Relaxed structures from a DFT study of the reaction Si-OH + H2 → Si-H + H2O of one molecule with one Si-OH bond in amorphous SiO2 with one OH group to six Si (modelled as Si36O75H6)

They can include metastable forms, forms that only their symmetry keeps from distorting, and reference structures, such as a clean host or a free molecule. Many lattices were held, and may come from another functional. Learned potentials proposed many of the starting structures, and made any amorphous part.

A cell of the film with the gas or its products, at a minimum along the reaction's path (8 H, 75 O and 36 Si atoms), relaxed in r2SCAN+rVV10:
119
Lattice="11.6697 0.0801 -0.1627 0.0801 11.7104 -0.3259 -0.1618 -0.3244 12.2447" pbc="T T T"
O 9.562 11.689 -0.321
O 8.008 6.918 -0.124
O 1.988 2.836 -0.03
Si 1.977 4.427 0.216
O 1.61 8.555 0.222
Si 1.702 1.289 0.309
O 0.134 1.037 0.418
Si 5.367 2.581 0.523
O 9.602 2.544 0.592
O 6.962 2.659 0.713
O 4.868 1.048 0.789
Si 10.312 1.092 0.846
Si 8.297 7.072 1.451
O 4.634 3.533 1.59
O 2.408 0.842 1.701
O 2.25 4.73 1.778
O 9.702 6.307 1.782
Si 1.3 8.604 1.816
O 4.277 10.625 1.882
Si 3.957 0.488 2.03
O 8.494 8.588 2.035
O 0.344 9.879 2.096
O 7.032 6.405 2.24
O 0.554 7.203 2.184
O 10.341 0.804 2.432
Si 3.683 4.487 2.488
O 4.429 5.887 2.656
O 5.284 8.35 2.678
O 2.664 8.714 2.69
Si 10.921 6.731 2.787
Si 4.1 9.412 2.94
H 0.436 10.429 2.886
Si 5.676 6.821 3.025
O 4.357 1.235 3.384
Si 9.044 8.822 3.559
O 11.298 5.433 3.653
O 10.378 7.921 3.755
Si 10.746 1.286 3.913
O 11.1 2.861 3.911
O 3.408 3.72 3.873
O 9.328 10.35 3.944
O 0.418 0.376 4.539
Si 3.872 2.301 4.483
O 4.222 9.963 4.466
Si 10.763 4.269 4.613
O 5.91 6.651 4.622
O 7.943 8.286 4.598
O 7.09 -0.043 4.977
O 9.554 1.046 4.983
O 9.166 4.383 4.95
Si 8.723 11.445 4.988
O 2.628 1.699 5.301
O 5.182 2.531 5.373
Si 7.031 7.379 5.537
H 6.386 0.081 5.627
Si 1.485 0.659 5.742
O 2.252 10.965 5.856
O 11.535 4.396 6.037
Si 3.788 10.427 5.952
Si 8.36 4.721 6.326
O 7.881 6.254 6.307
O 8.927 11.007 6.543
O 7.127 3.735 6.589
O 6.37 8.36 6.61
Si 5.588 3.295 6.722
O 4.643 -0.038 6.801
O 4.599 4.569 6.875
O 0.707 1.356 6.958
O 3.969 9.23 7.028
O 9.394 4.595 7.574
Si 11.016 4.593 7.556
Si 5.196 8.391 7.707
O 11.17 10.339 7.75
Si 9.846 11.271 7.846
O 5.42 2.228 7.929
O 2.419 5.758 7.935
O 1.11 8.138 7.931
Si 4.01 5.478 8.074
O 4.716 6.913 8.092
Si 4.819 0.764 8.23
O 10.188 1.131 8.176
O 11.527 5.963 8.202
H 9.227 7.881 8.186
Si -0.01 1.701 8.354
O 11.553 3.368 8.457
Si 1.255 6.662 8.597
Si 0.685 9.5 8.707
O 1.983 10.462 8.787
H 9.314 8.042 8.91
O 3.399 0.884 9.001
O 5.82 9.051 9.028
H 8.214 5.812 9.139
O 5.842 -0.052 9.16
O 9.103 10.977 9.239
O 4.306 4.603 9.386
O 0.851 1.123 9.574
O 7.363 5.821 9.597
Si 2.162 0.193 9.776
Si 5.845 10.409 9.885
O 1.478 6.877 10.191
O 0.224 9.152 10.228
O 4.484 10.372 10.735
O 8.013 1.394 10.813
O 7.133 10.591 10.845
Si 8.364 -0.204 10.941
Si 4.455 4.343 10.952
Si 7.271 5.421 11.157
Si 0.576 7.856 11.153
O 4.788 2.769 11.277
H -0.046 4.33 11.264
O 2.256 0.108 11.386
O 8.103 4.035 11.418
O 10.818 7.282 11.392
H 4.377 11.051 11.416
O 5.698 5.214 11.521
O 3.055 4.748 11.643
H 10.883 6.456 11.897
Si 8.091 2.527 11.987
O 0.369 4.712 12.049

A cell of the film with the gas or its products, at a minimum along the reaction's path (8 H, 75 O and 36 Si atoms), relaxed in r2SCAN+rVV10:
119
Lattice="11.6697 0.0801 -0.1627 0.0801 11.7104 -0.3259 -0.1618 -0.3244 12.2447" pbc="T T T"
O 9.539 11.683 -0.362
Si 8.161 2.827 -0.19
O 7.966 6.965 -0.169
O 0.501 5.149 -0.15
O 1.936 2.914 0.032
O 1.713 8.471 0.179
O 0.071 1.098 0.293
Si 1.644 1.354 0.274
Si 1.933 4.505 0.264
H 11.498 5.336 0.375
Si 5.289 2.6 0.549
O 9.522 2.526 0.647
O 4.722 1.089 0.783
Si 10.287 1.089 0.801
O 6.879 2.55 0.769
Si 8.277 7.124 1.403
O 4.604 3.567 1.633
O 2.275 0.837 1.681
O 9.705 6.374 1.705
O 2.237 4.791 1.826
Si 1.343 8.611 1.762
O 0.403 9.917 1.921
O 4.195 10.663 1.874
Si 3.828 0.518 2.026
O 8.489 8.644 1.981
O 0.525 7.261 2.149
O 7.039 6.458 2.233
O 10.406 0.741 2.371
Si 3.67 4.538 2.525
O 5.28 8.401 2.614
O 4.433 5.933 2.654
O 2.658 8.714 2.701
H 0.464 10.513 2.68
Si 10.891 6.8 2.756
Si 4.089 9.441 2.928
Si 5.673 6.881 3.003
O 4.211 1.267 3.383
Si 9.012 8.899 3.514
O 11.285 5.475 3.562
O 11.103 2.892 3.717
O 10.327 7.966 3.73
Si 10.79 1.312 3.828
O 3.385 3.789 3.917
O 9.343 10.418 3.898
O 0.465 0.434 4.49
Si 3.824 2.352 4.503
Si 10.752 4.269 4.48
O 7.879 8.42 4.541
O 4.246 9.978 4.453
O 5.882 6.751 4.607
O 9.151 4.387 4.79
O 9.601 1.116 4.91
Si 8.768 11.526 4.95
O 7.132 0.05 4.96
O 5.173 2.543 5.341
O 2.606 1.786 5.382
Si 7.039 7.455 5.498
H 6.429 0.157 5.613
Si 1.482 0.692 5.741
O 2.271 10.997 5.817
O 11.523 4.334 5.897
Si 3.803 10.454 5.937
O 7.954 6.311 6.142
Si 8.372 4.761 6.174
O 7.117 3.812 6.457
O 9.002 11.112 6.505
O 6.419 8.377 6.644
Si 5.608 3.325 6.673
O 4.649 -0.007 6.79
O 0.641 1.32 6.948
O 4.594 4.572 6.875
O 3.993 9.246 7
O 9.398 4.598 7.409
Si 11.013 4.658 7.409
Si 5.207 8.403 7.701
O 11.531 6.113 7.835
O 11.175 10.405 7.796
O 5.517 2.248 7.882
O 2.432 5.828 7.875
O 1.198 8.261 7.914
Si 9.862 11.358 7.852
Si 4.005 5.498 8.06
O 4.742 6.919 8.078
Si 4.856 0.814 8.204
O 10.199 1.217 8.257
Si -0.005 1.806 8.34
O -0.076 3.404 8.509
Si 1.233 6.732 8.464
Si 0.756 9.613 8.693
O 2.013 10.624 8.722
O 3.45 1.012 8.985
O 5.778 9.068 9.042
O 5.843 -0.035 9.144
H 8.216 5.456 9.232
O 9.046 11.025 9.198
O 4.235 4.627 9.39
O 0.906 1.299 9.555
O 7.331 5.676 9.576
Si 2.193 0.342 9.744
Si 5.814 10.436 9.878
O 9.986 5.412 10.106
O 1.308 6.825 10.091
O 0.372 9.247 10.234
H 10.131 6.349 10.296
H 10.724 4.971 10.561
O 4.452 10.436 10.726
O 7.958 1.416 10.835
O 7.105 10.6 10.837
Si 8.322 -0.179 10.916
Si 4.389 4.412 10.965
Si 0.624 7.898 11.117
Si 7.203 5.421 11.165
O 4.743 2.846 11.316
O 2.258 0.222 11.353
H 10.971 7.525 11.42
H 4.354 11.119 11.407
O 5.61 5.319 11.522
O 7.936 4.028 11.583
O 2.976 4.816 11.643

A cell of the film after the reaction, with the volatile product taken out (6 H, 74 O and 36 Si atoms), relaxed in r2SCAN+rVV10:
116
Lattice="11.6697 0.0801 -0.1627 0.0801 11.7104 -0.3259 -0.1618 -0.3244 12.2447" pbc="T T T"
O 9.55 11.726 -0.353
O 8.017 6.97 -0.18
O 1.91 2.932 -0.045
H 11.414 5.085 -0.036
Si 1.951 4.525 0.202
O 1.584 8.581 0.22
Si 1.689 1.375 0.274
O 0.129 1.058 0.375
Si 5.364 2.628 0.511
O 9.607 2.583 0.563
O 6.961 2.696 0.693
O 4.863 1.096 0.772
Si 10.312 1.124 0.81
Si 8.287 7.12 1.402
O 4.642 3.575 1.589
O 2.397 0.927 1.667
O 9.694 6.354 1.731
O 2.244 4.754 1.78
Si 1.288 8.65 1.815
O 4.24 10.683 1.86
Si 3.938 0.549 2.007
O 8.491 8.637 1.982
O 0.334 9.93 2.083
O 7.018 6.463 2.189
O 0.532 7.264 2.203
O 10.346 0.842 2.397
Si 3.68 4.529 2.475
O 4.418 5.939 2.61
O 5.27 8.405 2.628
O 2.652 8.763 2.685
Si 10.889 6.779 2.771
Si 4.09 9.464 2.916
H 0.438 10.496 2.861
Si 5.661 6.875 2.978
O 4.338 1.284 3.368
Si 9.007 8.879 3.519
O 11.261 5.463 3.605
O 10.312 7.943 3.748
Si 10.759 1.322 3.878
O 11.116 2.896 3.877
O 3.418 3.779 3.872
O 9.321 10.402 3.899
O 4.235 10.004 4.444
O 0.433 0.411 4.496
Si 3.866 2.351 4.472
O 7.869 8.389 4.539
Si 10.75 4.298 4.578
O 5.891 6.7 4.576
O 9.15 4.375 4.911
O 7.098 0.031 4.95
O 9.571 1.087 4.953
Si 8.729 11.494 4.956
O 2.621 1.755 5.293
O 5.179 2.572 5.36
Si 7.012 7.433 5.488
H 6.392 0.134 5.602
Si 1.484 0.7 5.716
O 2.26 11.01 5.826
Si 3.794 10.47 5.928
O 11.511 4.465 5.999
O 7.913 6.313 6.2
Si 8.35 4.771 6.273
O 8.934 11.042 6.506
O 7.103 3.815 6.571
O 6.355 8.368 6.6
Si 5.573 3.347 6.705
O 4.652 0.004 6.777
O 0.679 1.378 6.921
O 4.572 4.612 6.862
O 3.965 9.273 7.006
O 9.368 4.655 7.539
Si 10.995 4.654 7.522
Si 5.18 8.423 7.693
O 11.157 10.373 7.746
Si 9.836 11.31 7.822
O 5.426 2.275 7.911
O 2.388 5.795 7.913
O 1.116 8.192 7.92
Si 3.976 5.517 8.061
O 4.684 6.953 8.093
Si 4.814 0.814 8.205
O 10.17 1.171 8.156
O 11.49 6.037 8.153
Si -0.03 1.752 8.318
O 11.534 3.416 8.39
Si 1.23 6.707 8.574
Si 0.686 9.55 8.701
O 1.975 10.523 8.776
O 3.384 0.945 8.952
O 5.807 9.094 9.007
H 8.219 5.531 9.059
O 5.819 -0.005 9.153
O 9.072 11.011 9.204
O 4.269 4.639 9.372
O 0.835 1.182 9.538
O 7.435 5.826 9.548
Si 2.151 0.266 9.743
Si 5.824 10.449 9.869
O 1.442 6.908 10.169
O 0.228 9.195 10.22
O 4.464 10.401 10.721
O 8.002 1.435 10.789
O 7.115 10.634 10.827
Si 8.347 -0.165 10.911
Si 4.44 4.405 10.941
Si 7.281 5.457 11.111
Si 0.553 7.88 11.147
O 4.777 2.832 11.273
O 2.274 0.215 11.353
O 8.103 4.074 11.411
H 10.934 7.38 11.373
H 4.34 11.091 11.388
O 5.703 5.278 11.47
O 3.053 4.824 11.649
Si 8.088 2.562 11.965
O 0.429 4.918 11.971

A cell of the film after the gas was taken out (6 H, 75 O and 36 Si atoms), relaxed in r2SCAN+rVV10:
117
Lattice="11.6697 0.0801 -0.1627 0.0801 11.7104 -0.3259 -0.1618 -0.3244 12.2447" pbc="T T T"
O 9.565 11.693 -0.327
O 8.002 6.926 -0.122
O 2.023 2.823 -0.016
Si 1.986 4.417 0.214
O 1.644 8.537 0.217
Si 1.704 1.281 0.315
O 0.131 1.059 0.419
Si 5.36 2.585 0.524
O 9.592 2.545 0.607
O 6.954 2.656 0.724
O 4.852 1.054 0.785
Si 10.31 1.096 0.848
Si 8.294 7.076 1.452
O 4.628 3.54 1.589
O 2.4 0.814 1.705
O 2.247 4.74 1.773
O 9.703 6.319 1.782
Si 1.315 8.602 1.808
O 4.293 10.624 1.887
Si 3.955 0.483 2.031
O 8.482 8.592 2.041
O 0.361 9.885 2.062
O 7.032 6.401 2.24
O 0.562 7.207 2.184
O 10.345 0.798 2.432
Si 3.676 4.491 2.489
O 4.427 5.887 2.668
O 5.289 8.346 2.685
O 2.67 8.718 2.695
Si 10.924 6.744 2.784
Si 4.109 9.411 2.946
H 0.436 10.431 2.856
Si 5.68 6.816 3.031
O 4.35 1.238 3.382
Si 9.041 8.829 3.561
O 11.293 5.447 3.656
O 10.386 7.942 3.745
Si 10.743 1.293 3.911
O 11.091 2.87 3.9
O 3.391 3.717 3.869
O 9.318 10.359 3.942
O 0.414 0.387 4.543
Si 3.866 2.304 4.482
O 4.229 9.963 4.472
Si 10.758 4.277 4.609
O 5.92 6.646 4.626
O 7.954 8.282 4.608
O 7.084 -0.028 4.976
O 9.549 1.057 4.979
O 9.161 4.389 4.951
Si 8.717 11.456 4.986
O 2.628 1.7 5.307
O 5.179 2.54 5.368
Si 7.035 7.379 5.545
H 6.38 0.095 5.627
Si 1.484 0.659 5.745
O 2.25 10.962 5.848
O 11.53 4.395 6.033
Si 3.786 10.427 5.955
Si 8.357 4.722 6.328
O 7.879 6.254 6.321
O 8.923 11.019 6.54
O 7.129 3.73 6.592
O 6.364 8.361 6.609
Si 5.586 3.298 6.719
O 4.636 -0.035 6.806
O 4.606 4.58 6.869
O 0.712 1.351 6.968
O 3.965 9.233 7.034
O 9.392 4.592 7.578
Si 11.015 4.597 7.553
Si 5.194 8.394 7.71
O 11.144 10.319 7.766
Si 9.835 11.274 7.849
O 5.409 2.233 7.926
O 2.417 5.759 7.916
O 1.11 8.142 7.928
Si 4.007 5.481 8.068
O 4.713 6.917 8.101
Si 4.812 0.769 8.234
O 10.191 1.129 8.184
O 11.522 5.973 8.191
Si -0.009 1.705 8.36
O 11.553 3.374 8.454
Si 1.257 6.663 8.585
Si 0.679 9.498 8.712
O 1.965 10.476 8.774
O 3.393 0.887 9.008
O 5.822 9.058 9.027
H 8.241 5.671 9.124
O 5.836 -0.044 9.165
O 9.077 10.982 9.234
O 4.294 4.599 9.378
O 0.85 1.14 9.587
O 7.407 5.816 9.594
Si 2.153 0.198 9.779
Si 5.84 10.414 9.888
O 1.493 6.866 10.178
O 0.24 9.142 10.236
O 4.475 10.369 10.732
O 8.007 1.401 10.821
Si 8.356 -0.198 10.944
Si 4.457 4.351 10.945
O 7.122 10.602 10.856
H -0.034 4.287 11.248
Si 7.277 5.428 11.154
Si 0.599 7.842 11.153
O 4.799 2.779 11.275
O 2.244 0.094 11.387
O 8.096 4.037 11.435
O 10.851 7.259 11.406
H 4.361 11.048 11.411
O 5.698 5.233 11.5
O 3.057 4.749 11.64
H 10.927 6.422 11.892
Si 8.084 2.528 12
O 0.37 4.676 12.036

A cell of the film with the gas or its products, at a minimum along the reaction's path (8 H, 75 O and 36 Si atoms), relaxed in r2SCAN+rVV10:
119
Lattice="12.1212 -0.1404 -0.359 -0.1419 11.7578 -0.3131 -0.3611 -0.3112 11.8695" pbc="T T T"
O 9.282 9.648 -0.244
O 8 0.859 -0.116
O 0.425 0.091 0.046
Si 7.564 4.394 0.127
Si 1.949 0.605 0.194
O 10.508 1.515 0.227
O 7.939 5.926 0.469
O 8.688 3.343 0.603
O 1.817 2.126 0.714
Si 2.172 3.693 0.691
Si 9.008 1.762 0.768
O 6.151 3.99 0.757
O 2.545 11.359 0.926
O 3.596 7.442 1.105
O 3.638 3.8 1.319
Si 9.709 9.328 1.28
O 11.321 9.346 1.376
O 1.164 4.634 1.543
O 9.293 7.825 1.695
Si 8.006 6.863 1.801
Si 5.073 4.134 1.924
O 6.744 7.893 1.923
O 0.305 7.096 2.203
O 8.926 1.307 2.309
O 9.047 10.427 2.252
Si 2.109 10.929 2.44
O 5.034 5.646 2.465
Si 3.937 6.833 2.56
O 1.616 9.386 2.59
Si 1.084 5.767 2.702
Si 0.181 8.635 2.693
O 5.785 10.21 2.931
O 5.515 3.093 3.05
O 8.116 5.812 3.026
O 1.035 0.159 3.133
O 2.56 6.253 3.165
Si 6.089 8.647 3.201
Si 9.287 0.098 3.338
O 3.342 11.111 3.44
O 4.65 7.939 3.502
O 11.679 8.51 3.833
O 10.8 0.259 3.891
H 7.949 6.051 3.944
O 0.311 5.138 3.97
Si 4.857 11.076 3.954
O 0.311 2.504 4.062
O 5.625 0.82 4.263
Si 0.202 0.908 4.278
O 3.361 2.274 4.272
Si 4.982 2.311 4.337
O 7.125 8.547 4.438
H 7.424 0.526 4.508
O 8.304 0.124 4.61
Si 0.165 3.859 4.929
H 3.469 4.918 4.868
H 2.896 2.158 5.112
O 10.815 3.689 5.261
H 3.939 5.314 5.285
Si 11.152 8.676 5.342
O 9.557 9.015 5.404
O 4.847 10.462 5.446
O 0.868 0.55 5.716
O 5.544 3.033 5.658
Si 8.026 8.62 5.765
H 5.67 10.356 5.947
O 1.305 3.939 6.081
O 11.419 7.308 6.164
O 7.974 7.111 6.357
O -0.106 9.981 6.401
Si 0.411 11.46 6.745
Si 10.384 3.991 6.788
O 7.335 9.651 6.841
O 8.933 4.703 6.854
Si 4.928 3.527 7.058
O 3.408 2.906 7.167
O 4.9 5.132 7.246
O 11.517 4.994 7.405
O 11.497 0.279 7.549
Si 1.937 3.527 7.508
Si 8.489 6.124 7.524
Si 11.332 6.585 7.611
O 1.769 11.464 7.629
O 10.407 2.66 7.693
H 5.661 5.556 7.689
O 0.939 2.476 8.234
O 5.887 2.894 8.201
O 9.823 6.758 8.207
Si 11.605 1.73 8.254
O 7.253 5.934 8.545
Si 7.227 9.775 8.47
O 2.219 4.715 8.571
O 0.306 7.285 8.994
O 5.915 8.987 9.031
O 3.631 10.241 8.969
O 7.066 11.326 8.972
O 8.572 9.083 9.053
Si 2.162 10.881 9.081
H 7.285 5.268 9.262
O 1.037 9.776 9.419
O 11.443 1.554 9.848
Si 5.654 3.02 9.787
O 9.906 11.081 9.891
Si 2.879 4.633 10.045
Si 4.733 9.606 9.97
O 4.246 3.757 10.064
Si 0.405 8.466 10.097
O 11.012 8.655 10.197
Si 9.641 9.512 10.19
O 5.677 1.527 10.385
O 6.911 3.914 10.386
O 3.202 6.122 10.546
O 2.303 0.223 10.601
Si 6.53 0.183 10.652
Si 10.945 0.451 10.922
O 4.025 8.538 10.928
O 5.389 10.784 10.884
O 1.818 3.922 11.038
O 1.415 7.967 11.266
Si 2.953 7.445 11.43

A cell of the film with the gas or its products, at a minimum along the reaction's path (8 H, 75 O and 36 Si atoms), relaxed in r2SCAN+rVV10:
119
Lattice="12.1212 -0.1404 -0.359 -0.1419 11.7578 -0.3131 -0.3611 -0.3112 11.8695" pbc="T T T"
O 9.28 9.676 -0.214
O 7.95 0.885 -0.122
O 0.39 0.05 0.024
Si 7.588 4.361 0.148
Si 1.906 0.576 0.209
O 10.487 1.445 0.255
O 7.919 5.901 0.487
O 8.747 3.336 0.602
Si 2.185 3.633 0.741
Si 8.989 1.741 0.771
O 1.753 2.086 0.755
O 6.213 3.858 0.801
O 2.502 11.326 0.937
O 3.464 7.584 1.171
O 3.679 3.65 1.322
Si 9.739 9.309 1.289
O 11.353 9.303 1.373
O 1.24 4.609 1.623
O 9.326 7.796 1.664
Si 8.027 6.854 1.804
Si 5.081 4.149 1.889
O 6.79 7.91 1.93
O 5.021 5.725 2.174
O 8.878 1.273 2.307
O 0.406 7.082 2.251
O 9.094 10.393 2.292
Si 3.938 6.868 2.537
Si 2.091 10.936 2.468
Si 0.198 8.616 2.727
O 1.615 9.399 2.677
Si 1.16 5.748 2.774
O 5.768 10.209 2.873
O 8.162 5.82 3.038
O 1.016 0.171 3.149
O 5.498 3.345 3.202
O 2.656 6.185 3.249
Si 6.111 8.663 3.192
Si 9.277 0.083 3.344
O 3.341 11.143 3.443
O 4.698 7.912 3.51
O 11.645 8.482 3.845
O 10.779 0.307 3.905
H 7.902 6.031 3.942
Si 4.883 11.139 3.872
O 5.622 0.889 4.034
O 0.34 5.157 4.026
O 0.331 2.527 4.079
O 3.332 2.309 4.236
Si 0.187 0.934 4.287
Si 4.951 2.344 4.317
O 7.126 8.609 4.445
H 7.428 0.581 4.47
O 8.264 0.099 4.598
H 6.176 5.318 4.67
H 2.85 2.035 5.029
Si 0.184 3.869 4.969
H 6.042 5.95 5.039
O 10.825 3.675 5.281
Si 11.135 8.687 5.356
O 9.551 9.067 5.42
O 4.939 10.636 5.404
O 0.853 0.575 5.726
O 5.486 2.866 5.735
Si 8.022 8.665 5.775
H 5.779 10.521 5.874
O 1.318 3.957 6.126
O 11.372 7.325 6.196
O 7.972 7.159 6.364
O -0.1 9.992 6.387
Si 0.383 11.479 6.749
Si 10.352 3.997 6.791
O 8.909 4.727 6.814
O 7.324 9.69 6.851
Si 4.844 3.468 7.077
O 4.71 5.078 7.104
O 3.348 2.824 7.256
O 11.483 4.996 7.419
O 11.447 0.285 7.536
H 5.451 5.577 7.49
Si 8.45 6.132 7.512
Si 1.902 3.514 7.564
Si 11.288 6.585 7.634
O 1.734 11.505 7.643
O 10.339 2.668 7.705
O 5.854 2.979 8.238
O 9.778 6.741 8.234
Si 11.534 1.73 8.261
O 0.863 2.491 8.262
O 7.183 5.921 8.486
Si 7.179 9.787 8.477
O 2.194 4.696 8.634
O 0.27 7.282 9.01
O 5.858 9.001 9.018
O 3.569 10.228 8.973
O 7.023 11.338 8.978
O 8.499 9.07 9.085
Si 2.112 10.892 9.084
H 7.218 5.268 9.213
O 0.962 9.798 9.384
Si 5.631 3.052 9.824
O 11.378 1.544 9.854
O 9.86 11.072 9.866
Si 4.683 9.61 9.969
O 4.248 3.819 10.136
Si 2.843 4.633 10.113
Si 0.351 8.49 10.085
O 10.955 8.65 10.182
Si 9.591 9.511 10.194
O 5.622 1.538 10.372
O 6.915 3.905 10.412
O 2.272 0.213 10.622
Si 6.478 0.198 10.65
O 3.107 6.122 10.653
Si 10.907 0.421 10.918
O 3.991 8.532 10.93
O 5.338 10.795 10.877
O 1.808 3.869 11.091
O 1.361 8.036 11.267
Si 2.882 7.492 11.468

A cell of the film with the gas or its products, at a minimum along the reaction's path (8 H, 75 O and 36 Si atoms), relaxed in r2SCAN+rVV10:
119
Lattice="12.1212 -0.1404 -0.359 -0.1419 11.7578 -0.3131 -0.3611 -0.3112 11.8695" pbc="T T T"
O 7.877 0.908 -0.255
O 9.254 9.557 -0.248
Si 7.59 4.28 0.146
Si 1.912 0.516 0.151
O 10.453 1.318 0.217
O 8.789 3.275 0.536
O 7.922 5.812 0.51
Si 8.952 1.668 0.683
O 1.752 2.023 0.697
Si 2.212 3.564 0.686
O 6.272 3.719 0.874
O 2.518 11.283 0.887
O 3.488 7.715 1.165
O 3.708 3.543 1.278
Si 9.74 9.21 1.253
O 11.355 9.223 1.299
O 1.283 4.541 1.587
O 9.352 7.7 1.678
Si 8.027 6.786 1.802
Si 5.076 4.122 1.863
O 6.818 7.876 1.859
O 5.001 5.723 1.952
O 8.796 1.168 2.207
O 0.447 7.022 2.182
O 9.106 10.304 2.255
Si 3.968 6.865 2.449
Si 2.098 10.898 2.416
O 1.61 9.368 2.624
Si 1.207 5.695 2.721
Si 0.215 8.553 2.653
O 5.771 10.136 2.754
O 1.036 0.151 3.099
O 8.064 5.779 3.068
Si 6.145 8.614 3.129
O 2.706 6.153 3.169
Si 9.262 0.017 3.255
O 5.381 3.497 3.311
O 3.351 11.074 3.397
O 4.769 7.815 3.49
O 5.593 0.891 3.669
Si 4.926 11.144 3.701
O 10.765 0.293 3.789
O 11.663 8.413 3.768
O 0.31 2.514 4.031
O 0.415 5.131 4.005
H 8.002 6.062 3.987
Si 0.174 0.918 4.212
O 3.293 2.232 4.203
Si 4.918 2.265 4.224
H 7.482 0.617 4.415
O 7.177 8.591 4.37
O 8.251 0.036 4.519
H 2.845 1.752 4.913
Si 0.214 3.845 4.947
O 10.849 3.697 5.259
Si 11.196 8.611 5.29
O 5.082 10.792 5.271
O 9.599 8.908 5.388
O 0.826 0.567 5.66
O 5.471 2.455 5.729
Si 8.045 8.594 5.718
H 5.95 10.699 5.689
O 1.335 3.896 6.12
O 11.56 7.27 6.119
H 4.595 4.734 6.335
O 7.902 7.092 6.322
O -0.099 9.975 6.288
Si 0.365 11.459 6.676
Si 10.377 3.985 6.778
O 8.935 4.72 6.828
O 7.394 9.661 6.772
Si 4.788 3.381 6.871
O 3.342 2.728 7.295
O 11.512 4.966 7.425
O 11.427 0.254 7.469
Si 8.499 6.147 7.494
Si 1.905 3.45 7.568
Si 11.381 6.569 7.569
H 4.245 6.763 7.619
O 1.717 11.489 7.567
O 10.341 2.641 7.667
O 5.812 3.349 8.12
O 9.858 6.831 8.073
Si 11.517 1.682 8.229
O 0.85 2.451 8.272
O 4.552 6.368 8.444
Si 7.202 9.766 8.389
H 5.517 6.499 8.455
O 2.22 4.664 8.602
O 7.362 6 8.62
O 5.848 9.014 8.888
O 3.474 10.091 8.873
O 7.07 11.324 8.853
O 0.332 7.249 8.991
O 8.47 9.004 9.05
Si 2.06 10.842 9.004
H 7.355 5.266 9.263
O 0.844 9.811 9.28
Si 5.622 3.147 9.703
O 11.334 1.461 9.814
Si 4.659 9.579 9.848
O 9.855 10.969 9.835
Si 0.345 8.484 10.041
O 5.654 1.57 10.057
Si 2.842 4.635 10.101
O 4.253 3.836 10.179
O 10.937 8.555 10.152
Si 9.569 9.411 10.161
O 6.905 3.897 10.409
Si 6.454 0.227 10.463
O 2.271 0.141 10.559
O 5.272 10.849 10.672
O 2.978 6.087 10.763
Si 10.895 0.326 10.877
O 4.054 8.496 10.864
O 1.815 3.789 11.035
O 1.401 8.146 11.217
Si 2.895 7.532 11.447
O -0.107 11.428 11.534

A cell of the film after the reaction, with the volatile product taken out (6 H, 74 O and 36 Si atoms), relaxed in r2SCAN+rVV10:
116
Lattice="12.1212 -0.1404 -0.359 -0.1419 11.7578 -0.3131 -0.3611 -0.3112 11.8695" pbc="T T T"
O 9.251 9.522 -0.255
Si 1.92 0.539 0.14
Si 7.601 4.276 0.163
O 10.48 1.321 0.251
O 7.924 5.806 0.535
O 8.801 3.275 0.556
Si 8.971 1.668 0.697
O 1.752 2.053 0.665
Si 2.208 3.592 0.708
O 6.276 3.706 0.879
O 2.534 11.314 0.878
O 3.454 7.606 1.111
Si 9.742 9.198 1.249
O 3.707 3.557 1.287
O 11.358 9.212 1.281
O 1.269 4.537 1.625
O 9.355 7.695 1.699
Si 8.024 6.79 1.82
O 6.819 7.888 1.844
Si 5.086 4.116 1.872
O 5.024 5.715 1.975
O 8.788 1.164 2.216
O 0.445 7.021 2.22
O 9.111 10.303 2.24
Si 3.964 6.846 2.438
Si 2.105 10.906 2.399
Si 0.223 8.566 2.648
O 1.626 9.369 2.58
O 5.77 10.158 2.743
Si 1.206 5.696 2.756
O 1.03 0.14 3.089
O 8.044 5.798 3.096
Si 6.134 8.63 3.106
O 2.714 6.14 3.183
Si 9.26 0.007 3.256
O 5.389 3.486 3.313
O 4.742 7.849 3.439
O 3.35 11.087 3.388
O 5.602 0.893 3.719
Si 4.921 11.142 3.711
O 10.764 0.288 3.787
O 11.675 8.474 3.763
O 0.323 2.501 4.022
O 0.421 5.125 4.041
H 7.996 6.086 4.016
Si 0.173 0.906 4.207
O 3.301 2.234 4.227
Si 4.925 2.273 4.247
H 7.484 0.598 4.428
O 7.151 8.6 4.356
O 8.253 0.015 4.522
H 2.852 1.759 4.941
Si 0.219 3.819 4.955
O 10.854 3.65 5.259
Si 11.17 8.634 5.278
O 5.057 10.761 5.273
O 9.576 8.955 5.356
O 0.818 0.548 5.658
O 5.487 2.519 5.738
Si 8.034 8.59 5.696
H 5.915 10.631 5.704
O 1.341 3.847 6.127
O 11.496 7.268 6.081
O 7.946 7.069 6.251
O -0.117 9.967 6.325
H 4.561 4.773 6.494
Si 0.359 11.454 6.684
Si 10.376 3.974 6.77
O 8.933 4.698 6.804
O 7.361 9.62 6.774
Si 4.789 3.381 6.912
O 3.352 2.68 7.3
O 11.514 4.97 7.391
O 11.432 0.261 7.482
Si 8.476 6.127 7.461
Si 11.35 6.57 7.535
Si 1.92 3.415 7.571
O 1.718 11.489 7.565
O 10.351 2.647 7.685
O 9.833 6.802 8.069
Si 11.52 1.685 8.249
O 5.82 3.319 8.151
O 0.862 2.45 8.313
Si 7.188 9.736 8.393
O 7.307 5.996 8.541
O 2.274 4.64 8.585
O 0.316 7.268 8.932
O 5.842 8.994 8.927
O 3.511 10.145 8.88
O 7.061 11.301 8.85
O 8.479 9.002 9.038
Si 2.079 10.859 9.004
H 7.309 5.31 9.229
O 0.888 9.809 9.302
Si 5.641 3.127 9.733
O 11.327 1.463 9.831
Si 4.669 9.607 9.872
O 9.848 10.971 9.864
Si 0.345 8.473 10.013
O 5.666 1.555 10.087
Si 2.86 4.633 10.096
O 10.944 8.561 10.13
O 4.258 3.817 10.189
Si 9.568 9.405 10.158
O 6.914 3.891 10.43
O 2.275 0.173 10.548
Si 6.481 0.215 10.474
O 3.103 6.143 10.582
O 5.302 10.852 10.714
Si 10.899 0.325 10.896
O 4.024 8.546 10.887
O 1.815 3.894 11.081
O 1.382 8.07 11.188
Si 2.897 7.514 11.403
O -0.092 11.432 11.535
O 7.563 0.595 11.6
